Relaxed point defects in LaNb7O12 (P21/c)

Each is one defect in a periodic cell, named by the atoms that it adds and removes. Nearby atoms may have rearranged, and its site needn't be the most stable one. Unless it was free, the lattice is the bulk crystal's, which may come from another functional.

One interstitial Ag atom (AgLa4Nb28O48, charge +3), loosely relaxed in r2SCAN:
81
Lattice="0 9.2244 0 -2.5681 0 10.0177 10.7969 0 0.0052" pbc="T T T"
O 1.567 1.731 0.034
O 4.456 2.355 0.138
Nb 9.133 3.552 0.347
Nb 4.487 5.927 0.383
O 9.015 7.184 0.436
La 3.64 0.236 0.569
O 7.577 2.235 0.823
Nb 7.563 5.779 0.922
O 5.862 0.065 1.425
O 5.89 4.68 1.434
Nb 1.386 3.001 1.62
O 1.153 6.983 1.625
O 10.272 2.386 1.753
Nb 4.242 3.531 1.786
Nb 10.259 8.174 1.792
O 4.002 7.095 1.91
O 8.662 0.03 2.105
O 8.799 4.639 2.139
O 2.855 2.031 2.346
Nb 2.49 5.63 2.399
Nb 7.085 1.201 2.681
O 6.957 6.762 2.775
O 0.73 0.001 2.892
O 5.585 2.577 3.14
O 0.922 4.474 3.067
Nb 5.486 8.131 3.149
O 9.884 6.954 3.228
Nb 9.903 3.567 3.364
O 3.792 4.588 3.585
O 3.752 9.178 3.614
O 8.376 2.408 3.848
Nb 8.132 8.054 3.864
Nb 2.038 1.016 4.092
O 2.015 6.62 4.249
O 0.457 2.385 4.517
La 6.094 4.776 4.512
Nb 0.466 7.942 4.62
Nb 5.161 1.263 4.682
O 4.994 6.88 4.793
O 9.435 4.61 4.953
O -1.268 9.168 4.992
O 3.262 2.323 5.2
Nb 3.131 7.945 5.313
Nb 7.806 1.185 5.428
O 7.724 6.751 5.44
La 2.217 4.453 5.583
O 6.287 2.522 5.818
Nb 6.244 8.148 5.929
Nb 0.1 1.054 6.035
O -0.068 6.784 6.264
O 4.528 0.014 6.378
O 4.491 4.611 6.453
Nb 9.117 5.6 6.502
Nb 2.821 1.077 6.844
O -1.634 2.156 6.887
O 2.724 6.727 6.892
O 7.335 4.723 7.034
O 7.432 0.042 7.14
O 1.352 2.468 7.141
Nb 1.23 8.081 7.33
Nb 5.771 3.5 7.684
O -0.621 4.487 7.693
O 5.581 7.223 7.821
O -0.256 0.262 8.005
O 8.625 6.915 8.02
O 4.267 2.108 8.141
Nb 4.168 5.752 8.152
Nb -0.226 2.599 8.333
Nb 8.562 0.935 8.559
O 2.506 9.205 8.573
O 2.446 4.759 8.752
Nb 6.826 5.854 8.755
O 7.125 2.214 8.865
O 0.61 7.249 9.282
La 4.786 9.124 9.453
Nb 3.823 3.408 9.663
Nb -1.271 6.895 9.688
Ag -0.226 4.576 9.845
O 3.683 7.019 9.857
O -2.549 5.016 9.964
O -2.161 8.683 10.001

One interstitial Ag atom (AgLa4Nb28O48, charge -1), loosely relaxed in r2SCAN:
81
Lattice="0 9.2244 0 -2.5681 0 10.0177 10.7969 0 0.0052" pbc="T T T"
O -0.002 4.689 0.017
O 4.526 2.262 0.192
Nb 4.408 5.793 0.314
Nb 9.104 3.432 0.389
La 3.818 9.199 0.433
O 8.982 6.934 0.511
O 7.603 2.077 0.788
Nb 7.501 5.624 0.937
Ag 1.095 0.775 0.993
Nb 1.372 3.582 1.181
O 1.202 7.002 1.234
O 5.793 4.541 1.418
O 5.916 9.202 1.435
Nb 10.326 8.084 1.505
O -0.398 2.462 1.843
Nb 4.046 3.488 1.862
O 4.057 7.087 1.866
O 8.673 9.13 2.109
O 8.741 4.544 2.189
O 2.524 2.202 2.278
Nb 2.497 5.776 2.345
Nb 7.094 1.125 2.69
O 6.949 6.679 2.822
O 0.886 4.583 2.981
O 0.647 9.187 3.008
O 5.549 2.489 3.12
O 9.964 7.041 3.167
Nb 5.501 8.102 3.172
Nb -0.858 3.568 3.447
O 3.75 4.626 3.589
O 3.726 9.211 3.585
O 8.368 2.403 3.812
Nb 8.171 8.043 3.837
Nb 1.98 1.062 4.133
O 1.978 6.687 4.237
La 6.079 4.742 4.484
O 0.474 2.461 4.594
Nb 0.44 8.019 4.649
Nb 5.157 1.228 4.677
O 4.991 6.847 4.806
O -1.271 4.625 5.018
O -1.28 9.194 5.054
O 3.267 2.35 5.202
Nb 3.116 7.98 5.326
Nb 7.819 1.158 5.414
La 2.204 4.461 5.527
O 7.758 6.738 5.459
O 6.29 2.515 5.791
Nb 6.251 8.128 5.916
Nb 0.091 1.145 6.238
O -0.086 6.801 6.253
O 4.539 0.007 6.398
O 4.53 4.59 6.424
Nb -1.697 5.689 6.636
Nb 2.801 1.097 6.859
O -1.724 2.076 6.9
O 2.722 6.69 6.873
O 7.477 0.006 7.105
O 7.371 4.686 7.068
O 1.319 2.494 7.233
Nb 1.214 8.075 7.328
Nb 5.802 3.468 7.684
O -0.502 4.675 7.849
O 5.645 7.102 7.809
O -0.358 0.066 8.001
O 4.293 2.092 8.127
Nb 4.184 5.692 8.167
O 8.664 6.835 8.188
Nb 8.605 0.922 8.505
O 2.539 9.168 8.54
O 2.453 4.584 8.601
O 7.111 2.269 8.806
Nb 6.851 5.77 8.839
Nb 0.691 3.534 9.09
O 0.743 7.099 9.213
O -0.92 2.382 9.466
La 4.999 9.049 9.455
Nb -0.824 5.831 9.617
Nb 3.878 3.329 9.686
O 7.326 9.01 9.658
O 3.703 6.92 9.829

One interstitial Ag atom (AgLa4Nb28O48, atomic moments summing to 0.9 μB), loosely relaxed in r2SCAN:
81
Lattice="0 9.2244 0 -2.5681 0 10.0177 10.7969 0 0.0052" pbc="T T T"
O -0.004 4.69 0.018
O 4.526 2.261 0.193
Nb 4.408 5.806 0.309
Nb 9.093 3.43 0.379
La 3.812 0.003 0.469
O 8.976 6.975 0.481
O 7.599 2.06 0.775
Nb 7.49 5.626 0.928
Ag 1.028 0.823 1.03
Nb 1.373 3.589 1.184
O 1.232 7.069 1.212
O 5.79 4.544 1.412
O 5.92 9.189 1.413
Nb 10.279 7.948 1.634
O -0.41 2.477 1.838
Nb 4.045 3.493 1.858
O 4.061 7.101 1.863
O 8.674 9.101 2.108
O 8.733 4.555 2.173
O 2.534 2.185 2.268
Nb 2.507 5.784 2.346
Nb 7.1 1.12 2.677
O 6.944 6.677 2.82
O 0.881 4.6 2.962
O 0.712 9.105 2.955
O 5.542 2.476 3.099
O 9.933 6.926 3.22
Nb 5.499 8.096 3.172
Nb -0.864 3.596 3.437
O 3.75 4.63 3.586
O 3.727 9.201 3.587
O 8.365 2.395 3.795
Nb 8.147 8.028 3.868
Nb 1.977 1.053 4.12
O 1.972 6.685 4.244
La 6.063 4.744 4.48
O 0.471 2.44 4.568
Nb 5.151 1.229 4.661
Nb 0.429 8.004 4.679
O 4.978 6.859 4.811
O -1.259 4.62 5.022
O -1.285 9.189 5.053
O 3.262 2.334 5.192
Nb 3.106 7.973 5.332
Nb 7.801 1.17 5.373
La 2.197 4.457 5.536
O 7.749 6.742 5.474
O 6.276 2.517 5.777
Nb 6.243 8.133 5.921
Nb 0.101 1.158 6.207
O -0.082 6.803 6.269
O 4.524 0.009 6.385
O 4.507 4.589 6.42
Nb 9.091 5.668 6.65
O -1.728 2.158 6.825
Nb 2.796 1.102 6.863
O 2.715 6.703 6.886
O 7.418 0.044 7.126
O 7.367 4.665 7.074
O 1.31 2.496 7.227
Nb 1.206 8.087 7.344
Nb 5.784 3.465 7.677
O 5.646 7.122 7.825
O -0.508 4.661 7.866
O -0.379 0.07 8
O 4.285 2.077 8.132
Nb 4.178 5.698 8.164
O 8.653 6.819 8.183
Nb 8.625 1.014 8.352
O 2.449 4.587 8.6
O 2.555 9.178 8.566
O 7.069 2.233 8.809
Nb 6.848 5.76 8.824
Nb 0.691 3.541 9.094
O 0.738 7.126 9.224
O -0.913 2.311 9.483
La 4.993 9.054 9.465
Nb -0.823 5.844 9.616
Nb 3.87 3.332 9.682
O 3.708 6.942 9.819
O 7.784 9.049 9.837

One interstitial Ag atom (AgLa4Nb28O48, charge +2, atomic moments summing to 2.7 μB), loosely relaxed in r2SCAN:
81
Lattice="0 9.2244 0 -2.5681 0 10.0177 10.7969 0 0.0052" pbc="T T T"
O 0.082 4.757 0.03
O 4.536 2.368 0.255
Nb 9.118 3.435 0.375
O 9.093 7.118 0.431
Nb 4.561 6.173 0.496
La 3.451 0.353 0.625
O 7.539 2.175 0.814
Nb 7.617 5.729 0.928
Nb 1.322 3.498 1.269
O 5.8 0.044 1.429
O 5.863 4.68 1.425
O 1.229 7.032 1.72
Nb 10.314 8.219 1.708
O -0.403 2.363 1.815
Nb 4.14 3.55 1.868
O 3.914 7.212 2.004
O 8.635 9.22 2.041
O 8.805 4.572 2.126
O 2.632 2.208 2.297
Nb 2.52 5.695 2.516
Nb 7.048 1.175 2.674
O 6.92 6.751 2.76
O 0.725 0.045 2.89
O 0.916 4.528 3.046
O 5.536 2.553 3.15
O 9.907 7.014 3.159
Nb 5.455 8.158 3.166
Nb -0.862 3.505 3.362
O 3.72 0.023 3.607
O 3.8 4.58 3.657
O 8.361 2.376 3.813
Nb 8.113 8.036 3.815
Nb 2.003 1.086 4.065
O 1.989 6.603 4.344
La 6.127 4.768 4.541
O 0.467 2.445 4.561
Nb 0.465 7.973 4.606
Nb 5.134 1.261 4.697
O 9.358 4.67 4.845
O 4.956 6.872 4.79
O 9.502 9.139 4.981
O 3.241 2.347 5.228
Nb 3.113 7.982 5.337
Nb 7.764 1.136 5.394
O 7.684 6.757 5.426
La 2.219 4.458 5.672
O 6.285 2.506 5.813
Nb 6.206 8.13 5.916
Nb 0.062 1.047 6.024
O -0.055 6.801 6.26
O 4.507 0.02 6.423
O 4.53 4.601 6.469
Nb 9.116 5.648 6.451
O 9.021 2.097 6.815
Nb 2.781 1.094 6.863
O 2.754 6.776 6.94
O 7.337 4.696 7.03
O 7.422 9.201 7.106
O 1.304 2.46 7.183
Nb 1.208 8.087 7.371
O -0.657 4.423 7.474
Nb 5.789 3.456 7.695
O 5.696 7.147 7.811
O -0.289 0.281 7.995
O -2.067 6.756 8.117
O 4.223 2.128 8.153
Nb -0.418 2.568 8.203
Nb 4.239 5.751 8.163
O 2.464 0.006 8.596
Nb 8.525 0.783 8.575
O 2.521 4.791 8.71
Nb 6.901 5.78 8.796
O 7.039 2.069 8.87
O 0.64 7.337 9.406
Ag 0.475 4.485 9.486
La 4.729 9.185 9.471
Nb 3.833 3.444 9.685
O 3.786 7.022 9.849
Nb -1.191 6.519 9.873
O -1.097 1.898 9.972
O -1.974 8.613 9.999

One interstitial Co atom (CoLa4Nb28O48, charge +3, atomic moments summing to 3.8 μB), loosely relaxed in r2SCAN:
81
Lattice="0 9.2244 0 -2.5681 0 10.0177 10.7969 0 0.0052" pbc="T T T"
O 4.547 2.273 0.184
Nb 4.372 5.84 0.308
Nb 9.068 3.399 0.394
La 3.458 0.159 0.526
O 9.126 6.984 0.522
O 7.535 2.095 0.779
Nb 7.497 5.7 0.928
Nb 1.403 3.428 1.186
O 1.102 6.97 1.242
O 5.784 0.017 1.426
O 5.793 4.605 1.406
Nb 10.382 8.38 1.59
O -0.409 2.446 1.821
Co -0.449 5.593 1.825
Nb 4.078 3.496 1.866
O 3.988 7.118 1.87
O 8.624 9.158 2.04
O 2.613 2.099 2.216
O 8.647 4.519 2.214
Nb 2.508 5.759 2.348
Nb 7.03 1.151 2.66
O 6.93 6.726 2.796
O 0.801 9.206 2.847
O 0.905 4.526 2.996
O 5.536 2.5 3.147
O 9.946 7.019 3.166
Nb 5.452 8.117 3.153
Nb -0.874 3.503 3.465
O 3.745 4.627 3.588
O 3.721 9.215 3.613
O 8.336 2.345 3.788
Nb 8.15 8.02 3.838
Nb 2.007 1.088 4.089
O 1.956 6.719 4.21
La 6.068 4.761 4.482
O 0.481 2.431 4.565
Nb 0.415 8.016 4.619
Nb 5.14 1.237 4.713
O 4.974 6.899 4.827
O 9.509 4.627 4.99
O -1.28 9.217 4.99
O 3.262 2.341 5.213
Nb 3.087 7.996 5.332
Nb 7.816 1.175 5.413
La 2.184 4.476 5.54
O 7.748 6.761 5.457
O 6.297 2.508 5.808
Nb 6.247 8.134 5.963
Nb 0.086 1.161 6.193
O -0.108 6.819 6.222
O 4.512 0.003 6.435
O 4.507 4.606 6.424
Nb 9.094 5.65 6.63
O -1.697 2.222 6.815
Nb 2.769 1.115 6.875
O 2.686 6.722 6.884
O 7.354 4.674 7.076
O 7.479 0.024 7.185
O 1.29 2.5 7.214
Nb 1.165 8.073 7.359
Nb 5.754 3.473 7.669
O 5.647 7.125 7.839
O -0.522 4.644 7.852
O -0.416 0.076 7.951
O 4.239 2.108 8.141
Nb 4.16 5.728 8.144
O 8.644 6.79 8.185
Nb 8.65 1.099 8.364
O 2.424 4.626 8.587
O 2.427 9.205 8.597
O 7.042 2.198 8.811
Nb 6.851 5.783 8.82
Nb 0.704 3.529 9.08
O 0.648 7.136 9.239
La 4.714 9.116 9.459
O -0.8 2.162 9.566
Nb -0.856 5.809 9.618
Nb 3.841 3.392 9.688
O 3.689 6.955 9.822
O -2.523 0.022 10.012
O -2.567 4.582 10.009

One interstitial Co atom (CoLa4Nb28O48, charge +1, atomic moments summing to 2 μB), loosely relaxed in r2SCAN:
81
Lattice="0 9.2244 0 -2.5681 0 10.0177 10.7969 0 0.0052" pbc="T T T"
O 4.532 2.266 0.186
Nb 4.375 5.855 0.308
Nb 9.055 3.401 0.39
La 3.46 0.158 0.531
O 9.134 6.991 0.527
O 7.526 2.083 0.779
Nb 7.498 5.693 0.908
Nb 1.399 3.422 1.182
O 1.104 6.969 1.244
O 5.775 0.014 1.422
O 5.789 4.603 1.397
Nb 10.377 8.372 1.602
O -0.428 2.43 1.836
Co -0.451 5.587 1.829
Nb 4.063 3.504 1.853
O 3.987 7.128 1.867
O 8.619 9.163 2.038
O 2.602 2.098 2.216
O 8.638 4.52 2.212
Nb 2.507 5.757 2.339
Nb 7.026 1.137 2.678
O 6.929 6.72 2.795
O 0.815 9.204 2.844
O 0.906 4.526 2.999
O 5.526 2.501 3.144
O 9.953 7.037 3.169
Nb 5.457 8.116 3.16
Nb -0.875 3.505 3.456
O 3.744 4.625 3.587
O 3.721 9.208 3.616
O 8.32 2.368 3.796
Nb 8.13 8.044 3.842
Nb 2.007 1.081 4.101
O 1.972 6.706 4.22
La 6.071 4.754 4.477
O 0.478 2.437 4.563
Nb 0.441 8.033 4.633
Nb 5.138 1.238 4.706
O 4.986 6.878 4.822
O 9.511 4.628 4.994
O -1.276 9.218 4.992
O 3.255 2.352 5.217
Nb 3.096 7.985 5.341
Nb 7.804 1.168 5.394
La 2.189 4.478 5.546
O 7.751 6.763 5.46
O 6.283 2.513 5.802
Nb 6.25 8.139 5.949
Nb 0.094 1.156 6.182
O -0.094 6.812 6.221
O 4.515 0.005 6.435
O 4.513 4.604 6.425
Nb 9.096 5.667 6.634
O -1.709 2.218 6.822
Nb 2.758 1.106 6.862
O 2.694 6.718 6.889
O 7.359 4.677 7.074
O 7.474 0.028 7.177
O 1.288 2.504 7.216
Nb 1.171 8.088 7.341
Nb 5.764 3.47 7.676
O 5.656 7.128 7.832
O -0.415 0.076 7.949
O -0.524 4.644 7.856
O 4.239 2.101 8.14
Nb 4.177 5.722 8.155
O 8.659 6.799 8.183
Nb -2.141 1.097 8.352
O 2.427 4.628 8.595
O 2.43 9.211 8.602
O 7.036 2.189 8.813
Nb 6.845 5.777 8.828
Nb 0.7 3.538 9.091
O 0.657 7.149 9.238
La 4.714 9.121 9.453
O -0.807 2.151 9.567
Nb -0.84 5.801 9.626
Nb 3.838 3.38 9.687
O 3.701 6.97 9.818
O -2.528 0.013 10.012
O 8.229 4.578 10.014

One interstitial B atom (BLa4Nb28O48, charge +3), loosely relaxed in r2SCAN:
81
Lattice="0 9.2244 0 -2.5681 0 10.0177 10.7969 0 0.0052" pbc="T T T"
O 4.551 2.271 0.163
Nb 4.407 5.848 0.313
Nb 9.1 3.398 0.351
O 8.998 7.043 0.352
La 3.528 0.134 0.536
O 0.158 0.29 0.453
O 7.593 2.048 0.756
Nb 7.515 5.617 0.915
Nb 1.414 3.489 1.133
O 1.235 7.046 1.237
O 5.813 4.56 1.395
O 5.821 9.22 1.415
Nb 10.261 7.781 1.563
B 0.127 0.967 1.666
O -0.338 2.237 1.821
Nb 4.073 3.479 1.84
O 4.03 7.091 1.88
O 8.838 4.527 2.125
O 8.691 9.058 2.059
O 2.58 2.074 2.152
Nb 2.504 5.74 2.344
O 0.581 0.159 2.746
Nb 7.095 1.11 2.653
O 6.965 6.681 2.81
O 0.859 4.515 2.892
O 5.56 2.469 3.098
Nb 5.496 8.097 3.148
O -0.802 6.955 3.209
Nb -0.873 3.639 3.547
O 3.742 4.603 3.575
O 3.737 9.205 3.578
O 8.389 2.385 3.746
Nb 8.154 8.046 3.854
Nb 2.04 1.113 4.094
O 1.952 6.725 4.198
O 0.501 2.476 4.538
La 6.049 4.76 4.459
Nb 0.435 8.068 4.633
Nb 5.164 1.237 4.666
O 4.997 6.89 4.817
O -1.267 0.009 5.014
O -1.259 4.663 5.001
O 3.273 2.344 5.193
Nb 3.108 7.985 5.305
Nb 7.821 1.178 5.385
O 7.783 6.777 5.483
La 2.214 4.492 5.561
O 6.3 2.518 5.766
Nb 6.262 8.146 5.951
Nb 0.114 1.185 6.175
O -0.107 6.873 6.194
O 4.526 0.006 6.4
O 4.523 4.582 6.415
Nb -1.712 5.762 6.702
O -1.697 2.241 6.84
Nb 2.792 1.114 6.853
O 2.709 6.721 6.867
O 7.394 4.661 7.05
O 7.485 0.032 7.195
O 1.32 2.518 7.198
Nb 1.195 8.091 7.345
Nb 5.785 3.443 7.648
O -0.474 4.695 7.832
O 5.664 7.082 7.786
O -0.402 0.072 7.952
O 4.273 2.089 8.122
Nb 4.192 5.7 8.14
O 8.644 6.868 8.235
Nb -2.095 1.129 8.323
O 2.46 4.614 8.599
O 2.457 9.21 8.581
O 7.07 2.17 8.802
Nb 6.863 5.715 8.785
Nb 0.726 3.541 9.056
O 0.711 7.136 9.229
La 4.718 9.082 9.439
O -0.8 2.205 9.519
Nb -0.817 5.811 9.62
Nb 3.878 3.345 9.68
O 3.725 6.92 9.817
O -2.546 4.617 9.985

One interstitial B atom (BLa4Nb28O48, charge +1), loosely relaxed in r2SCAN:
81
Lattice="0 9.2244 0 -2.5681 0 10.0177 10.7969 0 0.0052" pbc="T T T"
O 4.514 2.276 0.167
Nb 9.061 3.407 0.34
Nb 4.365 5.854 0.306
O 8.997 7.051 0.304
O 0.122 0.302 0.442
La 3.498 0.145 0.528
O 7.545 2.065 0.758
Nb 7.494 5.642 0.898
Nb 1.381 3.507 1.128
O 1.153 7.005 1.218
O 5.762 0.014 1.403
O 5.773 4.588 1.391
Nb 10.195 7.814 1.597
B 0.108 0.978 1.653
O -0.374 2.24 1.818
Nb 4.031 3.501 1.83
O 3.983 7.124 1.865
O 8.603 9.061 2.033
O 8.783 4.545 2.115
O 2.541 2.096 2.16
Nb 2.46 5.75 2.319
O 0.578 0.173 2.73
Nb 7.056 1.127 2.657
O 6.919 6.701 2.795
O 0.818 4.543 2.883
O 5.512 2.497 3.095
Nb 5.45 8.113 3.144
O 9.949 6.966 3.251
Nb 9.887 3.672 3.529
O 3.695 0 3.576
O 3.705 4.618 3.578
O 8.356 2.385 3.753
Nb 8.1 8.062 3.857
Nb 1.992 1.127 4.098
O 1.917 6.736 4.182
La 6.001 4.772 4.458
O 0.468 2.493 4.553
Nb 0.402 8.078 4.641
Nb 5.125 1.248 4.658
O 4.943 6.897 4.805
O 9.493 0.023 5.01
O 9.502 4.679 5.002
O 3.24 2.355 5.193
Nb 3.062 8.003 5.301
Nb 7.774 1.19 5.375
La 2.175 4.502 5.544
O 7.73 6.783 5.463
O 6.255 2.541 5.757
Nb 6.225 8.165 5.938
Nb 0.078 1.198 6.171
O -0.136 6.887 6.193
O 4.476 0.017 6.387
O 4.465 4.585 6.401
Nb 9.043 5.759 6.699
O -1.74 2.242 6.835
Nb 2.748 1.127 6.852
O 2.671 6.722 6.852
O 7.355 4.652 7.041
O 7.425 0.05 7.183
O 1.281 2.534 7.202
Nb 1.155 8.112 7.334
Nb 5.749 3.453 7.647
O -0.52 4.696 7.832
O 5.624 7.092 7.761
O -0.43 0.082 7.949
O 4.222 2.096 8.128
Nb 4.158 5.71 8.131
O 8.607 6.873 8.223
Nb -2.132 1.133 8.326
O 2.431 4.626 8.588
O 2.438 9.217 8.585
O 7.013 2.182 8.797
Nb 6.819 5.725 8.77
Nb 0.682 3.566 9.06
O 0.67 7.168 9.229
La 4.681 9.098 9.446
O -0.858 2.233 9.521
Nb -0.846 5.826 9.618
Nb 3.832 3.368 9.679
O 3.677 6.942 9.799
O 8.212 4.626 9.974

One interstitial B atom (BLa4Nb28O48, charge +2, atomic moments summing to 0.9 μB), loosely relaxed in r2SCAN:
81
Lattice="0 9.2244 0 -2.5681 0 10.0177 10.7969 0 0.0052" pbc="T T T"
O 4.553 2.267 0.168
Nb 9.103 3.393 0.35
Nb 4.407 5.844 0.312
O 9.014 7.044 0.328
La 3.533 0.132 0.532
O 0.152 0.289 0.452
O 7.59 2.049 0.761
Nb 7.525 5.625 0.909
Nb 1.418 3.491 1.135
O 1.222 7.022 1.231
O 5.815 4.567 1.394
O 5.813 9.223 1.411
Nb 10.25 7.788 1.583
B 0.131 0.965 1.666
O -0.334 2.234 1.826
Nb 4.073 3.485 1.837
O 4.029 7.1 1.874
O 8.829 4.529 2.122
O 8.67 9.054 2.051
O 2.583 2.082 2.161
Nb 2.505 5.737 2.334
O 0.598 0.159 2.743
Nb 7.097 1.111 2.661
O 6.962 6.685 2.806
O 0.862 4.524 2.892
O 5.556 2.475 3.098
Nb 5.493 8.099 3.148
O -0.802 6.951 3.231
Nb -0.871 3.651 3.539
O 3.745 4.605 3.579
O 3.737 9.209 3.579
O 8.393 2.38 3.753
Nb 8.151 8.045 3.857
Nb 2.037 1.115 4.098
O 1.957 6.725 4.192
O 0.504 2.478 4.549
La 6.047 4.761 4.463
Nb 0.439 8.066 4.639
Nb 5.167 1.235 4.664
O 4.991 6.887 4.814
O -1.265 0.009 5.014
O -1.258 4.664 5.004
O 3.277 2.343 5.196
Nb 3.105 7.989 5.305
Nb 7.818 1.179 5.383
O 7.778 6.774 5.475
La 2.215 4.491 5.556
O 6.298 2.525 5.764
Nb 6.265 8.15 5.948
Nb 0.117 1.184 6.176
O -0.098 6.872 6.196
O 4.522 0.005 6.396
O 4.514 4.576 6.412
Nb -1.713 5.756 6.701
O -1.697 2.234 6.842
Nb 2.789 1.111 6.853
O 2.71 6.716 6.861
O 7.394 4.651 7.05
O 7.471 0.036 7.191
O 1.322 2.519 7.203
Nb 1.196 8.096 7.34
Nb 5.788 3.44 7.652
O -0.475 4.689 7.836
O 5.663 7.08 7.776
O -0.391 0.07 7.954
O 4.267 2.083 8.127
Nb 4.194 5.7 8.138
O 8.645 6.865 8.233
Nb -2.092 1.124 8.33
O 2.465 4.612 8.597
O 2.469 9.206 8.585
O 7.06 2.171 8.801
Nb 6.858 5.715 8.783
Nb 0.723 3.546 9.061
O 0.712 7.143 9.23
La 4.724 9.081 9.445
O -0.808 2.212 9.527
Nb -0.812 5.812 9.622
Nb 3.876 3.348 9.681
O 3.72 6.924 9.811
O -2.546 4.617 9.982

One interstitial Zn atom (La4Nb28O48Zn, charge +2), loosely relaxed in r2SCAN:
81
Lattice="0 9.2244 0 -2.5681 0 10.0177 10.7969 0 0.0052" pbc="T T T"
O -0.016 4.615 0.06
O 4.534 2.264 0.182
Nb 4.382 5.854 0.311
Nb 9.056 3.379 0.381
La 3.463 0.147 0.538
O 9.146 6.995 0.54
O 7.522 2.066 0.773
Nb 7.502 5.677 0.91
Nb 1.397 3.4 1.174
O 1.074 6.973 1.242
O 5.799 4.589 1.406
O 5.751 9.218 1.422
Nb 10.381 8.489 1.574
Nb 4.062 3.496 1.85
O -0.438 2.378 1.865
O 3.978 7.111 1.878
Zn -0.471 5.734 1.984
O 8.605 9.181 2.024
O 2.605 2.083 2.205
O 8.774 4.515 2.171
Nb 2.503 5.748 2.344
Nb 6.976 1.121 2.66
O 6.94 6.71 2.8
O 0.841 9.216 2.837
O 0.825 4.518 2.912
O 5.488 2.479 3.151
O 9.943 7.15 3.184
Nb 5.451 8.093 3.166
Nb -0.9 3.329 3.542
O 3.719 4.611 3.586
O 3.726 9.183 3.619
O 8.218 2.406 3.754
Nb 8.116 8.059 3.839
Nb 2.051 1.074 4.105
O 1.96 6.703 4.223
La 6.057 4.746 4.482
O 0.543 2.449 4.556
Nb 0.449 8.048 4.634
Nb 5.129 1.223 4.72
O 4.988 6.865 4.834
O 9.528 4.619 4.949
O -1.27 0.032 4.958
O 3.27 2.351 5.234
Nb 7.786 1.163 5.394
Nb 3.103 7.97 5.352
O 7.766 6.771 5.451
La 2.199 4.489 5.575
O 6.274 2.511 5.799
Nb 6.255 8.131 5.955
Nb 0.104 1.154 6.188
O -0.101 6.822 6.206
O 4.513 4.608 6.431
O 4.52 9.214 6.451
Nb -1.697 5.665 6.614
O -1.701 2.244 6.782
Nb 2.771 1.104 6.876
O 2.69 6.71 6.9
O 7.363 4.68 7.068
O 7.478 0.035 7.167
O 1.296 2.503 7.211
Nb 1.169 8.079 7.354
Nb 5.767 3.474 7.674
O -0.521 4.642 7.848
O 5.663 7.128 7.845
O -0.418 0.075 7.931
O 4.248 2.1 8.135
Nb 4.183 5.722 8.165
O 8.664 6.791 8.166
Nb -2.122 1.126 8.309
O 2.433 4.626 8.599
O 2.43 9.204 8.605
O 7.06 2.205 8.799
Nb 6.855 5.775 8.837
Nb 0.706 3.534 9.082
O 0.654 7.141 9.247
La 4.714 9.102 9.438
O -0.811 2.155 9.547
Nb -0.85 5.8 9.622
Nb 3.84 3.371 9.685
O 3.712 6.959 9.834
O -2.53 0.043 9.98

One interstitial Zn atom (La4Nb28O48Zn, atomic moments summing to 1.8 μB), loosely relaxed in r2SCAN:
81
Lattice="0 9.2244 0 -2.5681 0 10.0177 10.7969 0 0.0052" pbc="T T T"
O 0.003 9.18 0.031
O 4.517 2.26 0.184
Nb 4.397 5.81 0.302
Nb 9.08 3.446 0.364
O 8.993 7.044 0.389
La 3.69 0.049 0.491
O 7.591 2.067 0.764
Nb 7.496 5.641 0.907
Nb 1.365 3.639 1.176
O 1.245 7.03 1.232
Zn 0.748 1.109 1.352
O 5.777 4.553 1.396
O 5.864 9.219 1.403
Nb 10.278 7.89 1.617
O -0.422 2.505 1.827
Nb 4.039 3.478 1.849
O 4.064 7.117 1.851
O 8.719 4.564 2.142
O 8.689 9.101 2.075
O 2.491 2.077 2.157
Nb 2.529 5.789 2.355
Nb 7.117 1.128 2.669
O 6.959 6.693 2.802
O 0.773 9.113 2.863
O 0.917 4.601 2.965
O 5.54 2.473 3.096
O 9.959 6.926 3.234
Nb 5.509 8.105 3.158
Nb -0.877 3.664 3.486
O 3.768 4.609 3.585
O 3.747 9.205 3.593
O 8.356 2.393 3.791
Nb 8.158 8.044 3.858
Nb 2.006 1.063 4.118
O 1.995 6.7 4.239
O 0.489 2.434 4.537
La 6.071 4.747 4.477
Nb 5.168 1.234 4.663
Nb 0.452 8.023 4.654
O 4.996 6.871 4.804
O -1.255 4.645 5.035
O -1.264 9.207 5.025
O 3.274 2.337 5.19
Nb 3.124 7.981 5.335
Nb 7.821 1.183 5.378
La 2.185 4.47 5.525
O 7.765 6.771 5.461
O 6.289 2.52 5.777
Nb 6.262 8.148 5.926
Nb 0.115 1.171 6.175
O -0.072 6.835 6.237
O 4.528 0.015 6.396
O 4.49 4.579 6.411
Nb 9.081 5.71 6.672
O -1.696 2.201 6.837
Nb 2.793 1.115 6.857
O 2.714 6.703 6.877
O 7.344 4.675 7.049
O 7.431 0.032 7.173
O 1.308 2.507 7.219
Nb 1.202 8.092 7.336
Nb 5.78 3.46 7.667
O 5.625 7.114 7.791
O -0.503 4.671 7.868
O -0.37 0.082 7.96
O 4.274 2.077 8.136
Nb 4.168 5.693 8.148
O 8.641 6.853 8.196
Nb -2.136 1.038 8.336
O 2.43 4.582 8.603
O 2.522 9.197 8.583
O 7.063 2.212 8.81
Nb 6.835 5.761 8.79
Nb 0.664 3.536 9.09
O 0.73 7.149 9.227
La 4.833 9.074 9.444
O -0.896 2.192 9.622
Nb -0.82 5.856 9.613
Nb 3.857 3.342 9.68
O 3.687 6.946 9.802
O 8.223 4.699 10.019
